Relaxed structures: Fm-3m Ag(110) on Ibam Ti6Ge5(011)

6 cells of Ag(110) on 1 of Ti6Ge5(011), with [001] along [100]; the film is strained by +1.8% and −3.0% in the plane and +1.3% along its normal. The learned potential PET-MAD placed the film on the substrate, for up to three pairs of terminations. DFT then relaxed up to 6 Å on each side of the interface, with the rest of the substrate held and the rest of the film rigid, and the same atoms of each slab alone.

The interface (48 Ag, 25 Ge and 30 Ti atoms), relaxed in r2SCAN+rVV10:
103
Lattice="7.916 0 0 3.958 8.8133 0 0 0 38.4" pbc="T T F"
Ge 7.948 3.458 7.661
Ge 6.172 7.277 7.653
Ge 10.49 8.636 7.885
Ti 0.935 0.894 8.287
Ti 3.886 6.572 8.381
Ge 3.29 1.934 8.47
Ti 5.935 2.114 8.54
Ti 8.065 8.433 8.835
Ge 4.673 4.223 9.118
Ti 2.048 4.026 9.152
Ti 7.004 5.36 9.447
Ge 9.52 6.446 9.822
Ge 7.931 2.725 10.084
Ge 5.561 7.761 10.146
Ti 7.08 0.029 10.671
Ge 4.735 1.174 10.853
Ti 2.058 1.294 11.005
Ti 3.963 5.818 10.961
Ti 7.921 7.648 11.505
Ti 5.841 3.305 11.571
Ge 3.176 3.433 11.582
Ti 8.798 4.6 11.987
Ge 6.335 5.688 12.265
Ge 7.909 1.932 12.52
Ge 10.286 6.956 12.678
Ti 4.855 8.067 13.021
Ge 3.19 0.445 13.389
Ti 5.875 0.524 13.414
Ti 3.958 5 13.435
Ti 2.058 2.565 14.042
Ti 7.91 6.876 14.008
Ge 4.746 2.648 14.069
Ti 7.021 3.861 14.465
Ge 9.501 4.946 14.83
Ge 7.933 1.131 14.969
Ge 5.555 6.235 15.112
Ti 10.99 7.304 15.457
Ge 8.693 8.462 15.834
Ti 6.06 8.619 15.904
Ti 4.038 4.278 15.987
Ti 5.883 1.76 16.491
Ge 3.21 1.984 16.561
Ti 7.828 6.136 16.595
Ti 8.785 3.038 16.876
Ge 7.938 0.249 17.419
Ge 6.354 4.118 17.396
Ge 10.193 5.428 17.534
Ti 4.83 6.491 17.728
Ti 9.691 7.881 18.231
Ti 3.924 3.65 18.62
Ti 2.102 1.08 18.759
Ge 7.049 7.496 18.807
Ge 4.722 1.289 18.994
Ti 7.235 2.109 19.073
Ti 8.029 5.083 19.151
Ag 4.379 8.233 20.003
Ag 10.542 5.925 20.138
Ag 1.678 3.146 20.467
Ag 5.492 5.658 20.475
Ag 5.507 2.918 20.942
Ag 9.671 8.677 20.926
Ag 7.517 7.197 21.789
Ag 3.404 1.339 21.892
Ag 7.839 1.422 21.955
Ag 7.619 4.353 21.997
Ag 3.561 4.359 22.204
Ag 3.652 7.217 22.368
Ag 5.695 5.763 23.546
Ag 9.448 5.851 23.525
Ag 5.681 8.701 23.535
Ag 5.629 2.828 23.649
Ag 1.65 2.894 23.58
Ag 9.495 8.784 23.628
Ag 3.595 1.424 25.005
Ag 7.622 1.367 24.972
Ag 7.601 4.322 25.035
Ag 3.619 4.379 25.022
Ag 7.572 7.281 25.019
Ag 3.628 7.277 25.077
Ag 1.645 2.875 26.5
Ag 5.603 2.875 26.5
Ag 5.603 5.813 26.5
Ag 9.561 5.813 26.5
Ag 5.603 8.751 26.5
Ag 9.561 8.751 26.5
Ag 3.623 1.409 27.947
Ag 7.58 1.409 27.947
Ag 3.623 4.347 27.947
Ag 7.581 4.347 27.947
Ag 3.623 7.284 27.947
Ag 7.58 7.284 27.947
Ag 1.643 2.874 29.448
Ag 5.601 2.874 29.448
Ag 5.601 5.812 29.448
Ag 9.559 5.812 29.448
Ag 5.601 8.75 29.448
Ag 9.559 8.75 29.448
Ag 3.619 1.405 30.806
Ag 7.577 1.405 30.806
Ag 3.619 4.343 30.806
Ag 7.577 4.343 30.806
Ag 3.619 7.28 30.806
Ag 7.577 7.28 30.806

The slab of Ibam Ti6Ge5(011) alone (25 Ge and 30 Ti atoms), relaxed in r2SCAN+rVV10:
55
Lattice="7.916 0 0 3.958 8.8133 0 0 0 25.6" pbc="T T F"
Ge 7.948 3.458 6.948
Ge 6.172 7.277 6.941
Ge 10.49 8.636 7.173
Ti 0.935 0.894 7.574
Ti 3.886 6.572 7.669
Ge 3.29 1.934 7.757
Ti 5.935 2.114 7.827
Ti 8.065 8.433 8.123
Ti 2.048 4.026 8.44
Ge 4.673 4.223 8.405
Ti 7.004 5.36 8.735
Ge 9.52 6.446 9.109
Ge 7.931 2.725 9.372
Ge 5.561 7.761 9.434
Ti 7.08 0.029 9.958
Ge 4.735 1.174 10.14
Ti 3.963 5.818 10.248
Ti 2.058 1.294 10.293
Ti 7.921 7.648 10.792
Ti 5.841 3.305 10.858
Ge 3.176 3.433 10.87
Ti 8.798 4.6 11.275
Ge 6.335 5.688 11.553
Ge 7.909 1.932 11.808
Ge 10.286 6.956 11.965
Ti 4.855 8.067 12.309
Ge 3.19 0.445 12.677
Ti 5.875 0.524 12.701
Ti 3.958 5 12.722
Ti 2.05 2.55 13.336
Ti 7.899 6.863 13.295
Ge 4.73 2.641 13.363
Ti 7.013 3.835 13.714
Ge 9.492 4.935 14.079
Ge 7.924 1.122 14.301
Ge 5.559 6.214 14.411
Ti 10.989 7.275 14.77
Ge 8.703 8.461 15.07
Ti 3.966 4.273 15.25
Ti 6.051 8.576 15.279
Ti 5.844 1.76 15.819
Ge 3.155 1.964 15.836
Ti 7.897 6.089 15.85
Ti 8.751 3.115 16.238
Ge 6.254 4.166 16.715
Ge 7.892 0.229 16.875
Ge 10.314 5.524 17.024
Ti 4.891 6.54 17.006
Ti 9.546 8.003 17.482
Ti 3.892 3.499 17.762
Ti 2.159 0.978 17.999
Ge 7.061 7.439 18.041
Ti 7.013 2.183 18.261
Ti 8.079 5.091 18.259
Ge 4.71 1.327 18.703

The strained slab of Fm-3m Ag(110) alone (48 Ag atoms), relaxed in r2SCAN+rVV10:
48
Lattice="7.916 0 0 3.958 8.8133 0 0 0 24" pbc="T T F"
Ag 1.648 2.92 6.936
Ag 5.606 2.92 6.936
Ag 5.612 5.857 6.937
Ag 9.559 5.858 6.937
Ag 5.608 8.796 6.938
Ag 9.563 8.796 6.937
Ag 3.628 1.452 8.304
Ag 7.585 1.45 8.302
Ag 3.628 4.391 8.299
Ag 7.586 4.386 8.306
Ag 3.628 7.325 8.299
Ag 7.586 7.328 8.306
Ag 1.651 2.918 9.809
Ag 5.606 2.918 9.809
Ag 5.607 5.857 9.809
Ag 9.566 5.856 9.809
Ag 5.606 8.794 9.81
Ag 9.567 8.794 9.811
Ag 3.629 1.448 11.25
Ag 7.587 1.45 11.25
Ag 3.629 4.386 11.249
Ag 7.587 4.386 11.25
Ag 3.629 7.323 11.249
Ag 7.587 7.324 11.25
Ag 1.65 2.917 12.738
Ag 5.608 2.917 12.738
Ag 5.608 5.854 12.738
Ag 9.566 5.854 12.738
Ag 5.608 8.792 12.738
Ag 9.566 8.792 12.738
Ag 3.627 1.451 14.185
Ag 7.585 1.451 14.185
Ag 3.627 4.388 14.185
Ag 7.585 4.388 14.185
Ag 3.627 7.326 14.185
Ag 7.585 7.326 14.185
Ag 1.647 2.916 15.686
Ag 5.605 2.916 15.686
Ag 5.605 5.854 15.686
Ag 9.563 5.854 15.686
Ag 5.605 8.791 15.686
Ag 9.563 8.791 15.686
Ag 3.624 1.447 17.044
Ag 7.582 1.447 17.044
Ag 3.624 4.384 17.044
Ag 7.582 4.384 17.044
Ag 3.624 7.322 17.044
Ag 7.582 7.322 17.044

The interface (48 Ag, 25 Ge and 30 Ti atoms), relaxed in r2SCAN+rVV10:
103
Lattice="7.916 0 0 3.958 8.8133 0 0 0 38.4" pbc="T T F"
Ge 1.416 0.66 7.506
Ge 4.764 2.544 7.938
Ti 7.074 1.628 8.209
Ti 4.048 7.465 8.238
Ti 2.177 2.826 8.437
Ti 3.822 0.336 8.617
Ge 3.119 5.151 8.646
Ti 5.679 4.668 8.998
Ti 8.83 6.126 9.495
Ge 6.334 7.12 9.534
Ge 7.92 3.584 9.645
Ge 10.197 8.507 9.819
Ti 0.824 0.744 10.366
Ge 3.167 1.868 10.652
Ti 5.848 2.077 10.725
Ti 3.93 6.582 10.71
Ti 2.111 4.078 11.261
Ti 7.917 8.368 11.26
Ge 4.762 4.202 11.405
Ti 7.058 5.37 11.735
Ge 9.517 6.439 12.093
Ge 7.934 2.713 12.211
Ge 5.548 7.727 12.437
Ti 7.028 0.022 12.778
Ge 4.726 1.213 13.144
Ti 2.041 1.292 13.168
Ti 3.958 5.767 13.19
Ti 5.875 3.314 13.793
Ge 3.19 3.393 13.818
Ti 7.916 7.652 13.772
Ti 8.81 4.605 14.219
Ge 6.324 5.703 14.562
Ge 7.915 1.929 14.687
Ge 10.293 6.987 14.916
Ti 4.852 8.11 15.221
Ge 3.209 0.437 15.61
Ti 5.87 0.564 15.633
Ti 3.872 5.004 15.731
Ti 2.035 2.582 16.226
Ge 4.711 2.692 16.315
Ti 7.96 6.854 16.312
Ti 7.062 3.783 16.613
Ge 7.935 1.111 17.136
Ge 9.505 4.922 17.227
Ge 5.603 6.141 17.272
Ti 10.994 7.352 17.662
Ti 5.998 8.552 17.996
Ge 8.639 8.51 18.069
Ti 3.959 4.245 18.388
Ge 3.291 1.85 18.586
Ti 5.935 1.798 18.587
Ti 8.823 2.915 18.951
Ti 7.987 6.16 19.03
Ge 6.482 4.14 19.401
Ge 0.214 0.345 19.675
Ag 5.033 6.451 19.814
Ag 9.849 8.195 20.403
Ag 2.457 5.463 20.46
Ag 6.81 8.43 20.755
Ag 2.874 2.715 20.969
Ag 6.715 2.167 21.115
Ag 4.94 4.291 21.887
Ag 8.522 4.053 22.074
Ag 0.926 1.082 22.324
Ag 8.495 6.834 22.276
Ag 4.593 1.073 22.379
Ag 4.623 7.079 22.355
Ag 2.696 5.48 23.546
Ag 2.704 2.657 23.745
Ag 10.571 8.508 23.662
Ag 6.606 2.634 23.794
Ag 6.598 5.521 23.771
Ag 6.669 8.418 23.804
Ag 4.621 4.103 25.145
Ag 8.627 4.09 25.128
Ag 0.687 1.14 25.172
Ag 4.652 1.139 25.219
Ag 4.596 7.02 25.182
Ag 8.671 6.98 25.154
Ag 2.666 2.613 26.651
Ag 6.624 2.613 26.651
Ag 2.666 5.551 26.651
Ag 6.624 5.551 26.651
Ag 6.624 8.488 26.651
Ag 10.582 8.488 26.651
Ag 0.685 1.147 28.098
Ag 4.643 1.147 28.098
Ag 4.643 4.085 28.098
Ag 8.601 4.085 28.098
Ag 4.643 7.022 28.098
Ag 8.601 7.022 28.098
Ag 2.663 2.612 29.599
Ag 6.621 2.612 29.599
Ag 2.663 5.55 29.599
Ag 6.621 5.55 29.599
Ag 6.621 8.488 29.599
Ag 10.579 8.488 29.599
Ag 0.682 1.143 30.957
Ag 4.64 1.143 30.957
Ag 4.64 4.08 30.957
Ag 8.598 4.08 30.957
Ag 4.64 7.018 30.957
Ag 8.598 7.018 30.957

The slab of Ibam Ti6Ge5(011) alone (25 Ge and 30 Ti atoms), relaxed in r2SCAN+rVV10:
55
Lattice="7.916 0 0 3.958 8.8133 0 0 0 25.6" pbc="T T F"
Ge 1.416 0.66 6.811
Ge 4.764 2.544 7.244
Ti 7.074 1.628 7.514
Ti 4.048 7.465 7.543
Ti 2.177 2.826 7.742
Ti 3.822 0.336 7.923
Ge 3.119 5.151 7.952
Ti 5.679 4.668 8.303
Ti 8.83 6.126 8.801
Ge 6.334 7.12 8.839
Ge 7.92 3.584 8.95
Ge 10.197 8.507 9.124
Ti 0.824 0.744 9.671
Ge 3.167 1.868 9.958
Ti 5.848 2.077 10.031
Ti 3.93 6.582 10.016
Ti 2.111 4.078 10.567
Ti 7.917 8.368 10.565
Ge 4.762 4.202 10.71
Ti 7.058 5.37 11.041
Ge 9.517 6.439 11.398
Ge 7.934 2.713 11.516
Ge 5.548 7.727 11.743
Ti 7.028 0.022 12.084
Ge 4.726 1.213 12.45
Ti 2.041 1.292 12.474
Ti 3.958 5.767 12.495
Ti 5.875 3.314 13.098
Ge 3.19 3.393 13.123
Ti 7.916 7.652 13.077
Ti 8.802 4.6 13.491
Ge 6.314 5.703 13.871
Ge 7.916 1.925 13.982
Ge 10.303 6.977 14.215
Ti 4.858 8.093 14.524
Ti 5.853 0.549 14.935
Ge 3.202 0.414 14.968
Ti 3.918 4.997 15.05
Ti 2.042 2.567 15.519
Ti 7.973 6.825 15.581
Ge 4.728 2.665 15.678
Ti 7.091 3.793 15.88
Ge 7.926 1.105 16.423
Ge 9.583 4.906 16.61
Ge 5.583 6.173 16.7
Ti 10.975 7.395 16.884
Ti 6.002 8.607 17.383
Ge 8.639 8.444 17.492
Ti 4.077 4.222 17.666
Ti 5.942 1.75 18.007
Ge 3.28 1.909 18.106
Ti 7.878 6.093 18.099
Ti 8.817 2.829 18.183
Ge 6.555 4.049 18.672
Ge 7.935 0.34 18.839

The interface (48 Ag, 25 Ge and 30 Ti atoms), relaxed in r2SCAN+rVV10:
103
Lattice="7.916 0 0 3.958 8.8133 0 0 0 38.4" pbc="T T F"
Ge 7.903 3.503 7.547
Ge 10.495 8.614 7.673
Ti 0.854 1.023 8.167
Ge 3.254 1.858 8.206
Ti 3.922 6.598 8.288
Ti 5.904 2.091 8.392
Ti 8.049 8.392 8.674
Ge 4.702 4.257 8.903
Ti 2.075 3.994 8.965
Ti 7.022 5.283 9.447
Ge 9.527 6.425 9.632
Ge 5.638 7.754 9.808
Ge 7.924 2.74 9.953
Ti 7.098 0.008 10.467
Ge 4.741 1.15 10.666
Ti 2.061 1.287 10.82
Ti 3.988 5.84 10.781
Ti 7.91 7.632 11.311
Ti 5.824 3.301 11.389
Ge 3.168 3.44 11.402
Ti 8.798 4.608 11.818
Ge 6.331 5.682 12.123
Ge 7.907 1.921 12.347
Ge 10.277 6.965 12.5
Ti 4.855 8.067 12.844
Ge 3.19 0.445 13.212
Ti 5.875 0.524 13.237
Ti 3.958 5 13.258
Ti 7.916 6.884 13.84
Ti 2.041 2.546 13.861
Ge 4.726 2.625 13.886
Ti 7.012 3.852 14.279
Ge 9.497 4.93 14.627
Ge 7.916 1.133 14.816
Ge 5.536 6.218 14.957
Ti 10.975 7.333 15.313
Ge 8.668 8.475 15.704
Ti 6.01 8.598 15.712
Ti 4.032 4.232 15.794
Ti 5.886 1.796 16.306
Ge 3.203 1.912 16.38
Ti 7.847 6.104 16.381
Ti 8.768 3.014 16.674
Ge 6.325 4.154 17.248
Ge 7.923 0.296 17.329
Ge 10.185 5.356 17.306
Ti 4.817 6.498 17.619
Ti 9.85 7.769 18.065
Ge 7.12 7.716 18.218
Ti 3.954 3.488 18.401
Ti 2.02 1.077 18.67
Ge 4.67 1.065 18.694
Ti 7.036 2.228 18.995
Ti 7.803 5.375 19.11
Ge 9.394 3.427 19.417
Ag 2.813 5.765 19.817
Ag 5.36 4.829 20.408
Ag 4.994 7.641 20.405
Ag 8.937 7.769 20.702
Ag 4.96 2.086 20.974
Ag 0.966 1.543 21.077
Ag 7.147 3.487 22.05
Ag 2.862 3.606 21.955
Ag 7.016 6.343 22.105
Ag 3.105 0.425 22.247
Ag 6.817 0.419 22.248
Ag 3.056 6.435 22.342
Ag 5.031 4.875 23.506
Ag 5.036 7.895 23.605
Ag 1.07 2.006 23.747
Ag 4.987 2.009 23.71
Ag 8.952 4.93 23.666
Ag 8.924 7.807 23.728
Ag 3.029 0.515 25.145
Ag 6.99 0.507 25.114
Ag 3.051 3.493 25.055
Ag 6.972 3.468 25.084
Ag 3.068 6.384 25.127
Ag 6.934 6.372 25.092
Ag 1.051 1.988 26.588
Ag 5.009 1.988 26.588
Ag 5.009 4.926 26.588
Ag 8.967 4.926 26.588
Ag 5.009 7.864 26.588
Ag 8.967 7.864 26.588
Ag 3.028 0.522 28.035
Ag 6.986 0.522 28.035
Ag 3.028 3.46 28.035
Ag 6.986 3.46 28.035
Ag 3.028 6.397 28.035
Ag 6.986 6.397 28.035
Ag 1.048 1.987 29.536
Ag 5.006 1.987 29.536
Ag 5.006 4.925 29.536
Ag 8.964 4.925 29.536
Ag 5.006 7.863 29.536
Ag 8.964 7.863 29.536
Ag 3.025 0.518 30.894
Ag 6.983 0.518 30.894
Ag 3.025 3.456 30.894
Ag 6.983 3.456 30.894
Ag 3.025 6.393 30.894
Ag 6.983 6.393 30.894

The slab of Ibam Ti6Ge5(011) alone (25 Ge and 30 Ti atoms), relaxed in r2SCAN+rVV10:
55
Lattice="7.916 0 0 3.958 8.8133 0 0 0 25.6" pbc="T T F"
Ge 7.903 3.503 6.807
Ge 10.495 8.614 6.933
Ti 0.854 1.023 7.427
Ge 3.254 1.858 7.466
Ti 3.922 6.598 7.548
Ti 5.904 2.091 7.652
Ti 8.049 8.392 7.935
Ti 2.075 3.994 8.226
Ge 4.702 4.257 8.163
Ti 7.022 5.283 8.707
Ge 9.527 6.425 8.892
Ge 5.638 7.754 9.068
Ge 7.924 2.74 9.213
Ti 7.098 0.008 9.727
Ge 4.741 1.15 9.926
Ti 3.988 5.84 10.041
Ti 2.061 1.287 10.08
Ti 5.824 3.301 10.649
Ti 7.91 7.632 10.571
Ge 3.168 3.44 10.662
Ti 8.798 4.608 11.078
Ge 6.331 5.682 11.383
Ge 7.907 1.921 11.608
Ge 10.277 6.965 11.76
Ti 4.855 8.067 12.104
Ge 3.19 0.445 12.472
Ti 5.875 0.524 12.497
Ti 3.958 5 12.518
Ti 2.041 2.546 13.121
Ge 4.726 2.625 13.146
Ti 7.916 6.884 13.1
Ti 7.008 3.847 13.544
Ge 9.503 4.938 13.891
Ge 7.928 1.106 14.09
Ge 5.553 6.218 14.196
Ti 11 7.294 14.542
Ge 8.697 8.466 14.893
Ti 6.042 8.583 15.043
Ti 3.999 4.267 15.062
Ti 5.877 1.752 15.584
Ge 3.181 1.957 15.64
Ti 7.862 6.096 15.616
Ti 8.744 3.046 15.96
Ge 6.269 4.137 16.557
Ge 7.9 0.224 16.681
Ge 10.292 5.545 16.721
Ti 4.882 6.529 16.791
Ti 9.547 7.964 17.308
Ti 3.785 3.517 17.664
Ti 2.201 0.935 17.861
Ge 7.049 7.398 17.86
Ti 8.089 5.129 18.096
Ti 7.069 2.189 18.151
Ge 4.76 1.31 18.346
Ge 1.417 3.073 18.848
